Relaxed point defects in BaGe2O5 (Cmce)

Each is one defect in a periodic cell, named by the atoms that it adds and removes. Nearby atoms may have rearranged, and its site needn't be the most stable one. Unless it was free, the lattice is the bulk crystal's, which may come from another functional.

La in place of one Ba atom (Ba31Ge64LaO160, charge +1), relaxed in r2SCAN:
256
Lattice="-11.092 9.8739 0 -11.092 -9.8739 0 0 9.8739 14.3591" pbc="T T T"
Ba -13.86 -3.31 1.12
Ba -8.323 -3.31 1.12
Ba -16.631 1.614 1.121
Ba -11.091 1.624 1.137
Ba -5.551 1.614 1.121
Ba -13.87 6.549 1.125
Ba -8.312 6.549 1.124
O -12.466 -5.917 1.316
O -9.718 -5.918 1.317
O -17.988 -0.892 1.316
O -15.288 -0.895 1.327
O -12.437 -0.893 1.329
O -9.746 -0.893 1.329
O -6.894 -0.896 1.328
O -4.194 -0.892 1.316
O -18.078 4.035 1.324
O -15.217 4.049 1.321
O -6.965 4.049 1.321
O -4.104 4.035 1.324
O -12.519 4.057 1.327
O -9.664 4.058 1.327
O -12.388 9.086 1.331
O -9.795 9.087 1.331
O -16.629 -3.269 1.423
O -11.091 -3.279 1.422
O -5.554 -3.269 1.424
O -19.512 1.662 1.422
O -13.868 1.673 1.427
O -8.314 1.673 1.427
O -2.671 1.662 1.421
O -11.091 6.627 1.422
La -11.091 -8.262 1.472
Ge -11.092 -4.969 2.018
Ge -19.394 -0.039 2.021
Ge -13.862 -0.03 2.021
Ge -8.32 -0.03 2.022
Ge -2.789 -0.039 2.021
Ge -16.644 4.903 2.014
Ge -11.091 4.915 2.019
Ge -5.538 4.903 2.013
Ge -16.623 -1.7 2.595
Ge -11.091 -1.685 2.598
Ge -5.559 -1.7 2.595
Ge -19.405 3.241 2.578
Ge -13.867 3.248 2.595
Ge -8.315 3.248 2.594
Ge -2.778 3.241 2.577
Ge -11.091 8.185 2.588
O -13.823 -4.982 3.379
O -8.359 -4.983 3.379
O -16.64 -0.035 3.391
O -11.091 -0.026 3.402
O -5.541 -0.035 3.391
O -13.875 4.91 3.396
O -8.307 4.91 3.396
O -11.091 9.872 3.401
O -20.864 2.486 3.499
O -1.316 2.486 3.496
O -15.242 -2.434 3.581
O -12.475 -2.428 3.579
O -9.707 -2.428 3.579
O -6.94 -2.434 3.582
O -18.05 2.497 3.578
O -15.265 2.511 3.569
O -12.48 2.518 3.582
O -9.702 2.518 3.582
O -6.917 2.511 3.568
O -4.131 2.497 3.579
O -15.253 7.449 3.57
O -6.929 7.449 3.57
O -12.487 7.476 3.555
O -9.694 7.476 3.553
O -11.091 -4.969 3.762
O -13.866 -0.028 3.765
O -8.316 -0.028 3.766
O -16.666 4.9 3.757
O -11.091 4.919 3.764
O -5.516 4.9 3.757
O -13.861 9.852 3.764
O -8.32 9.851 3.764
Ge -11.091 -6.617 4.588
Ge -13.86 -1.69 4.568
Ge -8.323 -1.689 4.568
Ge -16.644 3.24 4.563
Ge -5.538 3.24 4.563
Ge -11.091 3.252 4.568
Ge -13.876 8.185 4.567
Ge -8.306 8.185 4.567
Ge -16.633 -0.035 5.136
Ge -11.091 -0.028 5.147
Ge -5.549 -0.035 5.136
Ge -19.407 4.905 5.127
Ge -13.866 4.905 5.141
Ge -8.316 4.905 5.141
Ge -2.776 4.905 5.126
Ge -11.091 9.848 5.16
O -13.859 -3.276 5.729
O -8.324 -3.276 5.729
O -16.642 1.668 5.727
O -11.091 1.674 5.737
O -5.541 1.669 5.727
O -13.86 6.613 5.724
O -8.323 6.613 5.724
O -11.092 11.552 5.733
O -15.211 -0.895 5.832
O -12.517 -0.895 5.837
O -9.666 -0.895 5.836
O -6.972 -0.895 5.833
O -20.828 4.014 5.803
O -17.991 4.037 5.823
O -15.296 4.046 5.828
O -12.439 4.049 5.835
O -9.744 4.05 5.835
O -6.887 4.046 5.827
O -4.192 4.037 5.823
O -1.355 4.013 5.802
O -15.212 8.98 5.829
O -12.517 8.984 5.827
O -9.666 8.983 5.827
O -6.971 8.98 5.829
Ba -11.091 -3.313 6.034
Ba -13.863 1.619 6.037
Ba -8.32 1.619 6.037
Ba -16.64 6.551 6.037
Ba -11.091 6.55 6.044
Ba -5.543 6.551 6.037
Ba -13.877 11.482 6.068
Ba -8.306 11.482 6.067
Ba -13.863 -1.605 8.339
Ba -8.32 -1.605 8.339
Ba -16.63 3.326 8.336
Ba -11.091 3.32 8.339
Ba -5.553 3.326 8.336
Ba -13.864 8.257 8.337
Ba -8.318 8.257 8.337
Ba -11.091 13.2 8.349
O -15.205 0.893 8.524
O -12.515 0.897 8.537
O -9.667 0.897 8.537
O -6.978 0.893 8.524
O -20.837 5.834 8.506
O -17.982 5.836 8.508
O -15.288 5.832 8.51
O -12.436 5.832 8.513
O -9.747 5.833 8.513
O -6.894 5.832 8.51
O -4.201 5.836 8.508
O -1.346 5.834 8.506
O -15.214 10.771 8.511
O -12.518 10.77 8.507
O -9.665 10.77 8.507
O -6.969 10.771 8.511
O -11.091 -1.658 8.624
O -13.858 3.268 8.622
O -8.324 3.268 8.622
O -16.637 8.209 8.61
O -11.091 8.208 8.608
O -5.546 8.209 8.61
O -13.866 13.147 8.606
O -8.316 13.147 8.606
Ge -11.091 0.039 9.239
Ge -19.409 4.976 9.201
Ge -13.863 4.972 9.207
Ge -8.32 4.972 9.207
Ge -2.774 4.976 9.201
Ge -16.639 9.91 9.209
Ge -11.091 9.909 9.202
Ge -5.544 9.91 9.209
Ge -13.858 1.695 9.8
Ge -8.324 1.695 9.799
Ge -16.638 6.634 9.778
Ge -11.091 6.631 9.782
Ge -5.544 6.634 9.779
Ge -13.866 11.573 9.78
Ge -8.316 11.573 9.78
Ge -11.091 16.51 9.78
O -13.858 0.041 10.616
O -8.325 0.041 10.616
O -16.638 4.974 10.583
O -11.091 4.972 10.592
O -5.545 4.974 10.583
O -13.866 9.912 10.582
O -8.317 9.912 10.582
O -11.091 14.85 10.582
O -15.251 2.436 10.772
O -12.479 2.431 10.799
O -9.704 2.43 10.798
O -6.931 2.437 10.772
O -20.796 7.372 10.765
O -18.025 7.372 10.765
O -15.251 7.371 10.763
O -12.477 7.372 10.765
O -9.705 7.371 10.766
O -6.932 7.371 10.763
O -4.158 7.372 10.765
O -1.386 7.372 10.765
O -15.252 12.309 10.764
O -12.477 12.309 10.759
O -9.706 12.309 10.759
O -6.931 12.309 10.765
O -11.092 9.913 10.946
O -13.864 14.851 10.945
O -8.319 14.851 10.945
O -11.092 0.041 10.984
O -13.864 4.976 10.95
O -8.319 4.976 10.95
O -16.638 9.914 10.953
O -5.545 9.914 10.953
Ge -11.091 11.574 11.75
Ge -11.091 1.702 11.796
Ge -19.411 6.638 11.752
Ge -13.864 6.637 11.751
Ge -8.318 6.637 11.751
Ge -2.771 6.638 11.752
Ge -16.637 11.575 11.755
Ge -5.545 11.575 11.755
Ge -16.638 4.975 12.327
Ge -11.091 4.976 12.337
Ge -5.545 4.975 12.327
Ge -13.865 9.914 12.326
Ge -8.318 9.914 12.326
Ge -11.091 14.851 12.326
Ge -19.422 9.921 12.361
Ge -2.76 9.921 12.361
O -11.091 3.279 12.949
O -19.416 8.211 12.934
O -13.866 8.212 12.92
O -8.317 8.212 12.92
O -2.767 8.211 12.935
O -16.635 13.149 12.924
O -11.091 13.148 12.918
O -5.548 13.148 12.924
O -18.065 5.837 13.019
O -15.212 5.837 13.021
O -12.519 5.839 13.026
O -9.664 5.839 13.026
O -6.97 5.837 13.021
O -4.118 5.837 13.019
O -17.985 10.777 13.036
O -15.291 10.774 13.021
O -12.438 10.775 13.017
O -9.745 10.775 13.017
O -6.892 10.774 13.021
O -4.197 10.777 13.036
O -12.518 15.71 13.02
O -9.665 15.71 13.02
O -12.427 0.907 13.075
O -9.755 0.907 13.075
Ba -13.857 3.328 13.189
Ba -8.326 3.328 13.19
Ba -16.641 8.265 13.184
Ba -11.091 8.268 13.192
Ba -5.541 8.264 13.184
Ba -13.861 13.202 13.195
Ba -8.321 13.202 13.194
Ba -11.091 18.143 13.2

La in place of one Ba atom (Ba11Ge24LaO60, charge +1), loosely relaxed in HSE06:
96
Lattice="-8.319 -4.937 0 8.319 -4.937 0 0 0 14.3591" pbc="T T T"
Ba -2.769 -3.331 1.098
Ba 2.77 -3.331 1.097
O -1.379 -5.914 1.314
O 1.378 -5.921 1.317
O -4.119 -5.846 1.317
O 4.12 -5.843 1.314
O -1.298 -0.805 1.329
O 1.3 -0.802 1.326
O -2.674 -8.226 1.422
O 2.677 -8.226 1.422
O 0.001 -3.283 1.422
La 0.002 -8.26 1.495
Ge -5.533 -4.989 2.011
Ge 0 -4.983 2.014
Ge 5.534 -4.989 2.01
Ge -2.768 -6.647 2.575
Ge 2.772 -6.647 2.575
Ge 0.002 -1.697 2.585
O -2.738 -4.999 3.368
O 2.743 -4.999 3.368
O 0.003 -0.021 3.395
O -1.31 -7.39 3.482
O 1.321 -7.393 3.491
O -1.401 -2.409 3.531
O 1.413 -2.408 3.522
O -4.134 -7.377 3.561
O 4.145 -7.377 3.552
O -5.521 -4.983 3.746
O 5.528 -4.983 3.746
O 0.004 -4.977 3.752
Ge -2.782 -1.703 4.549
Ge 2.786 -1.704 4.549
Ge 0.003 -6.627 4.575
Ge -2.777 -4.987 5.109
Ge 2.778 -4.987 5.109
Ge 0.001 -0.043 5.147
O 0 -8.215 5.714
O -2.768 -3.289 5.69
O 2.769 -3.289 5.689
O -1.358 -5.871 5.782
O 1.36 -5.868 5.786
O -4.193 -5.847 5.802
O 4.195 -5.849 5.799
O -1.426 -0.906 5.802
O 1.428 -0.908 5.8
Ba 0 -3.324 6.042
Ba -5.534 -3.342 6.079
Ba 5.535 -3.343 6.081
Ba 0.002 -6.562 8.395
Ba -5.545 -6.548 8.389
Ba 5.547 -6.547 8.388
O -1.424 -8.981 8.545
O 1.426 -8.983 8.543
O -4.201 -4.048 8.531
O -1.344 -4.047 8.52
O 1.346 -4.046 8.521
O 4.203 -4.049 8.53
O -2.766 -6.602 8.631
O 2.768 -6.602 8.631
O 0.001 -1.658 8.634
Ge 0.001 -9.836 9.235
Ge -2.77 -4.899 9.211
Ge 2.772 -4.899 9.211
Ge -2.768 -8.179 9.805
Ge 2.77 -8.18 9.805
Ge 0.001 -3.242 9.792
O -5.55 -4.887 10.622
O 0 -4.891 10.603
O 5.551 -4.886 10.622
O -1.389 -7.45 10.799
O 1.388 -7.45 10.796
O -4.156 -2.506 10.772
O -1.39 -2.508 10.764
O 1.388 -2.508 10.768
O 4.155 -2.506 10.768
O -2.773 -4.885 10.948
O 2.773 -4.885 10.948
O 0.001 -9.824 10.974
Ge 0.001 -8.172 11.789
Ge -2.771 -3.234 11.753
Ge 2.772 -3.234 11.753
Ge 0.001 -4.893 12.343
Ge -5.555 -4.886 12.361
Ge 5.557 -4.886 12.362
O 0.001 -6.591 12.937
O -2.767 -1.657 12.929
O 2.769 -1.657 12.929
O -4.121 -4.03 13.028
O -1.427 -4.034 13.02
O 1.429 -4.035 13.022
O 4.123 -4.029 13.028
O -1.336 -8.969 13.064
O 1.338 -8.967 13.063
Ba -2.764 -6.543 13.146
Ba 2.766 -6.542 13.145
Ba 0.002 -1.605 13.156

La in place of one Ba atom (Ba11Ge24LaO60, atomic moments summing to 0.8 μB), relaxed in HSE06:
96
Lattice="-8.319 -4.937 0 8.319 -4.937 0 0 0 14.3591" pbc="T T T"
Ba -2.77 -3.328 1.138
Ba 2.772 -3.33 1.138
O -1.377 -5.922 1.312
O 1.375 -5.928 1.314
O -4.111 -5.85 1.306
O 4.111 -5.847 1.305
O -1.296 -0.807 1.321
O 1.298 -0.806 1.321
O -2.664 -8.222 1.404
O 2.668 -8.224 1.404
O 0.002 -3.276 1.396
La 0.002 -8.272 1.532
Ge -5.53 -4.988 1.986
Ge 0 -4.973 1.991
Ge 5.533 -4.987 1.985
Ge -2.772 -6.643 2.573
Ge 2.776 -6.643 2.574
Ge 0.002 -1.696 2.581
O -2.739 -4.997 3.386
O 2.744 -4.997 3.385
O 0.003 -0.018 3.414
O -1.312 -7.388 3.496
O 1.32 -7.39 3.501
O -1.398 -2.408 3.543
O 1.408 -2.408 3.537
O -4.136 -7.377 3.567
O 4.145 -7.378 3.562
O -5.523 -4.982 3.729
O 0.003 -4.977 3.736
O 5.529 -4.982 3.728
Ge 0.002 -6.614 4.587
Ge -2.783 -1.695 4.553
Ge 2.787 -1.695 4.553
Ge -2.777 -4.976 5.13
Ge 2.779 -4.976 5.13
Ge 0.001 -0.032 5.171
O 0.001 -8.206 5.744
O -2.768 -3.282 5.721
O 2.77 -3.282 5.721
O -1.355 -5.86 5.798
O 1.356 -5.858 5.8
O -4.196 -5.84 5.815
O 4.197 -5.841 5.813
O -1.429 -0.898 5.816
O 1.43 -0.9 5.814
Ba -5.534 -3.338 6.034
Ba 0.001 -3.322 6.004
Ba 5.536 -3.339 6.035
Ba -5.547 -6.553 8.354
Ba 0.001 -6.56 8.363
Ba 5.549 -6.552 8.353
O -1.426 -8.987 8.542
O 1.428 -8.988 8.54
O -4.203 -4.051 8.532
O -1.343 -4.051 8.523
O 1.346 -4.05 8.525
O 4.205 -4.053 8.531
O -2.769 -6.606 8.631
O 2.771 -6.606 8.631
O 0.001 -1.663 8.631
Ge 0.001 -9.84 9.226
Ge -2.771 -4.903 9.208
Ge 2.774 -4.903 9.209
Ge -2.769 -8.186 9.803
Ge 2.77 -8.186 9.802
Ge 0.001 -3.247 9.791
O -5.547 -4.892 10.621
O 0.001 -4.892 10.606
O 5.548 -4.892 10.621
O -1.387 -7.452 10.786
O 1.386 -7.452 10.783
O -4.158 -2.51 10.769
O -1.389 -2.511 10.762
O 1.388 -2.511 10.766
O 4.157 -2.51 10.765
O -2.772 -4.892 10.946
O 2.773 -4.892 10.947
O 0.001 -9.83 10.964
Ge 0.001 -8.177 11.782
Ge -2.771 -3.238 11.752
Ge 2.773 -3.238 11.752
Ge 0.001 -4.893 12.347
Ge -5.553 -4.889 12.362
Ge 5.554 -4.889 12.362
O 0.001 -6.594 12.925
O -2.769 -1.661 12.922
O 2.771 -1.661 12.922
O -1.336 -8.968 13.046
O 1.338 -8.967 13.046
O -4.117 -4.033 13.023
O -1.429 -4.032 13.016
O 1.431 -4.034 13.018
O 4.119 -4.031 13.022
Ba -2.759 -6.551 13.181
Ba 2.761 -6.55 13.181
Ba 0.002 -1.593 13.195

La in place of one Ba atom (Ba11Ge24LaO60, charge -1), loosely relaxed in HSE06:
96
Lattice="-8.319 -4.937 0 8.319 -4.937 0 0 0 14.3591" pbc="T T T"
Ba -2.593 -3.304 1.188
Ba 2.588 -3.316 1.192
O 0.001 -2.625 1.176
O -1.444 -6.288 1.326
O 1.447 -6.261 1.327
O -4.114 -5.883 1.355
O 4.118 -5.885 1.356
O -6.962 -5.461 1.395
O 6.966 -5.455 1.394
O -5.356 -3.289 1.456
O 5.333 -3.291 1.455
La 0.011 -8.285 1.574
Ge -0.01 -5.046 1.761
Ge -5.426 -4.932 2.074
Ge 5.429 -4.931 2.073
Ge -2.79 -6.709 2.579
Ge 2.789 -6.702 2.579
Ge 0.001 -1.563 2.559
O -2.744 -5.035 3.378
O 2.748 -5.032 3.383
O 0.002 -9.859 3.5
O -1.38 -7.486 3.595
O 1.38 -7.481 3.593
O 0 -5.108 3.62
O -1.393 -2.346 3.551
O 1.393 -2.347 3.554
O -4.147 -7.375 3.655
O 4.148 -7.375 3.65
O -5.483 -4.967 3.819
O 5.485 -4.968 3.819
Ge -0.001 -6.645 4.542
Ge -2.777 -1.695 4.582
Ge 2.776 -1.694 4.585
Ge -2.788 -5.001 5.118
Ge 2.788 -4.999 5.122
Ge 0 -0.036 5.24
O -2.753 -3.3 5.711
O 2.753 -3.3 5.715
O 0.001 -8.209 5.797
O -1.358 -5.849 5.801
O 1.358 -5.848 5.803
O -4.192 -5.84 5.864
O 4.193 -5.842 5.863
Ba 0 -3.374 5.875
O -1.429 -0.913 5.867
O 1.43 -0.912 5.868
Ba -5.534 -3.326 6.04
Ba 5.534 -3.326 6.04
Ba 0 -6.536 8.348
Ba -5.555 -6.544 8.368
Ba 5.556 -6.543 8.367
O -1.428 -8.97 8.531
O 1.428 -8.971 8.53
O -4.199 -4.033 8.532
O -1.345 -4.039 8.52
O 1.345 -4.039 8.521
O 4.199 -4.035 8.53
O -2.775 -6.589 8.627
O 2.776 -6.589 8.627
O 0 -1.644 8.635
Ge 0 -9.818 9.221
Ge -2.77 -4.888 9.214
Ge 2.771 -4.888 9.214
Ge -2.773 -8.163 9.802
Ge 2.773 -8.163 9.803
Ge 0 -3.229 9.79
O -5.549 -4.876 10.607
O 0 -4.872 10.605
O 5.549 -4.877 10.606
O -1.382 -7.428 10.762
O 1.381 -7.428 10.761
O -4.152 -2.5 10.771
O -1.396 -2.502 10.757
O 1.395 -2.501 10.759
O 4.151 -2.501 10.768
O -2.774 -4.885 10.95
O 2.773 -4.885 10.949
O 0 -9.797 10.953
Ge 0 -8.145 11.771
Ge -2.77 -3.233 11.762
Ge 2.77 -3.233 11.762
Ge -5.545 -4.877 12.349
Ge 0 -4.874 12.348
Ge 5.546 -4.877 12.348
O 0 -6.574 12.909
O -2.767 -1.643 12.921
O 2.767 -1.643 12.92
O -1.353 -8.937 13.021
O 1.353 -8.936 13.021
O -4.111 -4.03 13.019
O -1.435 -4.024 13.016
O 1.434 -4.025 13.016
O 4.11 -4.03 13.016
Ba 0.001 -1.526 13.229
Ba -2.776 -6.563 13.268
Ba 2.776 -6.56 13.265

Se in place of one Ge atom (Ba12Ge23O60Se, charge +2), loosely relaxed in r2SCAN:
96
Lattice="-8.319 -4.937 0 8.319 -4.937 0 0 0 14.3591" pbc="T T T"
Ba 0.009 -8.244 1.035
Ba 2.802 -3.307 1.046
Ba -2.783 -3.308 1.052
O -4.128 -5.812 1.331
O -1.419 -5.822 1.304
O 1.438 -5.811 1.291
O 4.146 -5.822 1.343
O -2.737 -8.202 1.423
O 2.752 -8.203 1.421
O 0.01 -3.236 1.424
O -1.293 -0.846 1.446
O 1.313 -0.863 1.453
Ge 0.009 -4.952 1.961
Ge -5.529 -4.947 2.058
Ge 5.546 -4.945 2.059
Ge 2.737 -6.62 2.549
Ge -2.738 -6.62 2.552
Ge 0.001 -1.739 2.614
O -2.789 -4.972 3.383
O 2.774 -4.972 3.383
O -4.118 -7.425 3.501
O 4.083 -7.427 3.537
O -1.377 -7.353 3.599
O 1.342 -7.352 3.555
O -0.006 -0.006 3.625
O -0.007 -4.884 3.706
O -1.371 -2.404 3.664
O 1.34 -2.395 3.707
O -5.566 -5.003 3.812
O 5.559 -5.005 3.814
Ge -0.001 -6.514 4.48
Ge -2.893 -1.775 4.482
Ge 2.887 -1.77 4.485
Ge -2.772 -4.978 5.122
Ge 2.784 -4.979 5.122
Se 0.012 -0.019 5.264
O -2.781 -3.263 5.717
O 2.794 -3.265 5.717
O 0.012 -8.3 5.787
O -4.203 -5.866 5.805
O 4.217 -5.858 5.812
O -1.323 -5.825 5.807
O 1.336 -5.839 5.795
O -6.986 -5.708 5.942
O -1.299 -0.783 5.943
Ba 0.005 -3.355 6.089
Ba -5.5 -3.294 6.121
Ba 5.522 -3.299 6.113
Ba -5.53 -6.554 8.427
Ba 5.552 -6.554 8.427
Ba 0.008 -6.547 8.415
O -1.417 -8.979 8.507
O 1.437 -8.978 8.508
O -4.192 -4.048 8.504
O -1.337 -4.043 8.503
O 1.356 -4.044 8.501
O 4.212 -4.047 8.503
O -2.762 -6.607 8.601
O 2.782 -6.608 8.601
O 0.012 -1.669 8.604
Ge 0.011 -9.839 9.202
Ge -2.762 -4.903 9.196
Ge 2.783 -4.903 9.194
Ge -2.76 -8.181 9.783
Ge 2.781 -8.181 9.784
Ge 0.01 -3.24 9.781
O -5.534 -4.898 10.592
O 0.011 -4.898 10.584
O 5.557 -4.898 10.591
O -1.375 -7.441 10.763
O 1.397 -7.441 10.765
O -4.142 -2.504 10.755
O -1.377 -2.503 10.764
O 1.399 -2.504 10.761
O 4.165 -2.504 10.756
O 0.011 -9.84 10.944
O -2.76 -4.901 10.939
O 2.783 -4.901 10.937
Ge 0.01 -8.182 11.748
Ge -2.761 -3.246 11.75
Ge 2.782 -3.246 11.748
Ge -5.534 -4.902 12.336
Ge 0.011 -4.903 12.328
Ge 5.556 -4.902 12.335
O 0.011 -6.607 12.919
O -2.759 -1.669 12.927
O 2.779 -1.669 12.926
O -1.334 -8.982 13.021
O 1.355 -8.983 13.023
O -4.106 -4.039 13.017
O -1.415 -4.042 13.019
O 1.436 -4.041 13.016
O 4.127 -4.04 13.016
Ba -2.764 -6.549 13.154
Ba 2.786 -6.549 13.153
Ba 0.009 -1.615 13.165

Se in place of one Ge atom (Ba12Ge23O60Se), loosely relaxed in r2SCAN:
96
Lattice="-8.319 -4.937 0 8.319 -4.937 0 0 0 14.3591" pbc="T T T"
Ba 0.001 -8.25 1.09
Ba -2.772 -3.309 1.14
Ba 2.774 -3.309 1.141
O -4.118 -5.82 1.345
O 4.12 -5.819 1.344
O -1.435 -5.82 1.367
O 1.437 -5.821 1.368
O 0.001 -3.263 1.45
O -1.343 -0.895 1.357
O 1.345 -0.895 1.356
O -2.775 -8.19 1.454
O 2.776 -8.19 1.454
Ge -5.548 -4.959 2.029
Ge 0.001 -4.965 2.04
Ge 5.55 -4.959 2.028
Ge -2.773 -6.618 2.617
Ge 2.775 -6.618 2.617
Ge 0.001 -1.685 2.614
O -2.777 -4.96 3.428
O 2.779 -4.96 3.427
O 0.001 -0.021 3.416
O -4.157 -7.357 3.608
O -1.389 -7.36 3.607
O 1.393 -7.36 3.609
O 4.161 -7.357 3.605
O -1.379 -2.424 3.612
O 1.383 -2.424 3.611
O -5.547 -4.966 3.776
O 0.001 -4.964 3.786
O 5.549 -4.966 3.775
Ge 0.002 -6.626 4.578
Ge -2.77 -1.685 4.583
Ge 2.772 -1.685 4.583
Ge -2.774 -4.962 5.17
Ge 2.776 -4.962 5.169
Ge 0.001 -0.026 5.158
O 0.001 -8.197 5.759
O -2.772 -3.259 5.763
O 2.774 -3.259 5.763
O -4.202 -5.821 5.861
O -1.346 -5.823 5.858
O 1.349 -5.822 5.859
O 4.204 -5.822 5.859
O -1.424 -0.883 5.858
O 1.427 -0.884 5.857
Ba -5.541 -3.317 5.993
Ba 0 -3.316 6.012
Ba 5.543 -3.317 5.992
Ba -0.001 -6.529 8.238
Ba -5.542 -6.579 8.315
Ba 5.544 -6.579 8.314
O -1.441 -8.993 8.476
O 1.441 -8.994 8.475
O -4.187 -4.074 8.504
O -1.338 -4.073 8.516
O 1.338 -4.071 8.517
O 4.187 -4.075 8.502
O -2.771 -6.628 8.604
O 2.772 -6.628 8.603
O 0 -1.688 8.579
Ge 0 -9.854 9.101
Ge -2.759 -4.929 9.218
Ge 2.76 -4.929 9.217
Ge -5.497 -3.287 9.736
Ge 5.496 -3.288 9.734
Ge 0 -3.257 9.796
O -5.565 -4.904 10.596
O 5.563 -4.904 10.596
O -1.344 -7.449 10.669
O 1.342 -7.448 10.667
O 0 -4.879 10.653
O -1.403 -2.489 10.733
O 1.399 -2.489 10.737
O -4.183 -2.526 10.764
O 4.179 -2.526 10.759
O -0.001 -9.799 10.875
O -2.761 -4.911 10.958
O 2.761 -4.911 10.958
Se -0.001 -8.16 11.638
Ge -2.769 -3.235 11.77
Ge 2.769 -3.235 11.77
Ge -5.452 -4.934 12.354
Ge 5.452 -4.933 12.354
Ge 0.001 -4.77 12.411
O -2.847 -1.695 12.912
O 2.848 -1.695 12.912
O -4.039 -4.057 13.025
O 4.04 -4.056 13.024
O -1.442 -3.908 13.037
O 1.444 -3.91 13.039
O 0 -6.351 13.144
O 6.807 -4.147 13.148
O -6.806 -4.147 13.151
Ba 0.001 -1.514 13.247
Ba -2.708 -6.577 13.259
Ba 2.709 -6.578 13.257

Se in place of one Ge atom (Ba12Ge23O60Se, charge +1, atomic moments summing to 0.9 μB), loosely relaxed in r2SCAN:
96
Lattice="-8.319 -4.937 0 8.319 -4.937 0 0 0 14.3591" pbc="T T T"
Ba 0.005 -8.253 1.184
Ba -2.767 -3.319 1.173
Ba 2.775 -3.318 1.172
O -4.113 -5.828 1.333
O -1.424 -5.827 1.336
O 1.433 -5.827 1.336
O 4.122 -5.828 1.332
O -1.341 -0.89 1.334
O 1.35 -0.891 1.336
O -2.77 -8.201 1.432
O 2.778 -8.201 1.433
O 0.004 -3.263 1.432
Ge -5.54 -4.968 2.022
Ge 0.005 -4.967 2.022
Ge 5.548 -4.968 2.021
Ge -2.77 -6.626 2.605
Ge 2.779 -6.626 2.605
Ge 0.005 -1.692 2.606
O -2.769 -4.968 3.41
O 2.777 -4.968 3.41
O 0.004 -0.032 3.409
O -4.153 -7.365 3.591
O -1.382 -7.367 3.586
O 1.392 -7.367 3.587
O 4.163 -7.365 3.59
O -1.381 -2.427 3.592
O 1.39 -2.428 3.593
O -5.541 -4.971 3.766
O 0.004 -4.969 3.767
O 5.55 -4.971 3.766
Ge 0.005 -6.628 4.565
Ge -2.769 -1.691 4.573
Ge 2.778 -1.692 4.573
Ge -2.77 -4.967 5.153
Ge 2.779 -4.967 5.153
Ge 0.004 -0.032 5.152
O 0.004 -8.201 5.744
O -2.769 -3.264 5.748
O 2.777 -3.264 5.748
O -4.195 -5.827 5.847
O -1.342 -5.829 5.841
O 1.351 -5.828 5.841
O 4.204 -5.828 5.846
O -1.423 -0.888 5.848
O 1.432 -0.888 5.847
Ba -5.539 -3.321 5.977
Ba 0.005 -3.315 5.989
Ba 5.546 -3.322 5.975
Ba 0.008 -6.532 8.217
Ba -5.538 -6.569 8.284
Ba 5.542 -6.571 8.282
O -1.432 -8.967 8.499
O 1.439 -8.969 8.498
O -4.184 -4.064 8.513
O -1.338 -4.054 8.514
O 1.346 -4.051 8.515
O 4.189 -4.065 8.509
O -2.746 -6.624 8.634
O 2.754 -6.625 8.635
O 0.003 -1.666 8.602
Ge 0.004 -9.834 9.129
Ge -2.753 -4.915 9.219
Ge 2.76 -4.916 9.219
Ge -5.499 -3.278 9.739
Ge 5.503 -3.279 9.736
Ge 0.003 -3.25 9.785
O -5.582 -4.906 10.58
O 0.003 -4.904 10.6
O 5.585 -4.907 10.575
O -1.327 -7.453 10.747
O 1.329 -7.453 10.743
O -4.189 -2.524 10.783
O -1.393 -2.504 10.753
O 1.395 -2.503 10.757
O 4.19 -2.524 10.776
O -0.001 -9.801 10.912
O -2.775 -4.915 10.962
O 2.782 -4.914 10.961
Se -0.001 -8.179 11.688
Ge -2.769 -3.244 11.762
Ge 2.773 -3.243 11.762
Ge -5.483 -4.93 12.325
Ge 5.488 -4.932 12.321
Ge 0.003 -4.829 12.346
O -2.798 -1.683 12.916
O 2.806 -1.685 12.916
O -1.408 -9.03 13.046
O 0.001 -6.507 12.987
O -4.088 -4.052 13.029
O 4.096 -4.052 13.026
O -1.433 -3.997 13.03
O 1.44 -4 13.032
O -6.903 -4.097 13.056
Ba -2.758 -6.557 13.284
Ba 2.761 -6.563 13.28
Ba 0.005 -1.603 13.267
